Relaxed structures from a DFT study of a free-standing 4.04 nm thick (111) film of NiSi2 (Fm-3m); 39 atomic layers, both faces Si-terminated and cut 0.78 Å above the next Ni layer

They can include metastable forms, forms that only their symmetry keeps from distorting, and reference structures, such as a clean host or a free molecule. Many lattices were held, and may come from another functional.

A film (13 Ni and 26 Si atoms), relaxed in PBEsol:
39
Lattice="3.8064 0 0 1.9032 3.2965 0 0 0 53.8" pbc="T T F"
Si 3.806 2.198 7.567
Ni 1.903 1.099 8.267
Si 0 0 8.983
Si 1.903 1.099 10.564
Ni 0 0 11.339
Si 3.806 2.198 12.126
Si 0 0 13.678
Ni 3.806 2.198 14.463
Si 1.903 1.099 15.24
Si 3.806 2.198 16.795
Ni 1.903 1.099 17.578
Si 0 0 18.351
Si 1.903 1.099 19.908
Ni 0 0 20.682
Si 3.806 2.198 21.461
Si 0 0 23.015
Ni 3.806 2.198 23.789
Si 1.903 1.099 24.57
Si 3.806 2.198 26.119
Ni 1.903 1.099 26.9
Si 0 0 27.681
Si 1.903 1.099 29.23
Ni 0 0 30.011
Si 3.806 2.198 30.785
Si 0 0 32.339
Ni 3.806 2.198 33.118
Si 1.903 1.099 33.892
Si 3.806 2.198 35.449
Ni 1.903 1.099 36.222
Si 0 0 37.005
Si 1.903 1.099 38.56
Ni 0 0 39.337
Si 3.806 2.198 40.122
Si 0 0 41.674
Ni 3.806 2.198 42.461
Si 1.903 1.099 43.236
Si 3.806 2.198 44.817
Ni 1.903 1.099 45.533
Si 0 0 46.233

A film (13 Ni and 26 Si atoms), relaxed in r2SCAN:
39
Lattice="3.8064 0 0 1.9032 3.2965 0 0 0 53.8" pbc="T T F"
Si 3.806 2.198 7.585
Ni 1.903 1.099 8.292
Si 0 0 8.983
Si 1.903 1.099 10.574
Ni 0 0 11.351
Si 3.806 2.198 12.127
Si 0 0 13.68
Ni 3.806 2.198 14.461
Si 1.903 1.099 15.236
Si 3.806 2.198 16.792
Ni 1.903 1.099 17.571
Si 0 0 18.343
Si 1.903 1.099 19.904
Ni 0 0 20.679
Si 3.806 2.198 21.455
Si 0 0 23.013
Ni 3.806 2.198 23.789
Si 1.903 1.099 24.567
Si 3.806 2.198 26.122
Ni 1.903 1.099 26.9
Si 0 0 27.678
Si 1.903 1.099 29.233
Ni 0 0 30.011
Si 3.806 2.198 30.787
Si 0 0 32.345
Ni 3.806 2.198 33.121
Si 1.903 1.099 33.896
Si 3.806 2.198 35.457
Ni 1.903 1.099 36.229
Si 0 0 37.008
Si 1.903 1.099 38.564
Ni 0 0 39.339
Si 3.806 2.198 40.12
Si 0 0 41.673
Ni 3.806 2.198 42.449
Si 1.903 1.099 43.226
Si 3.806 2.198 44.817
Ni 1.903 1.099 45.508
Si 0 0 46.215
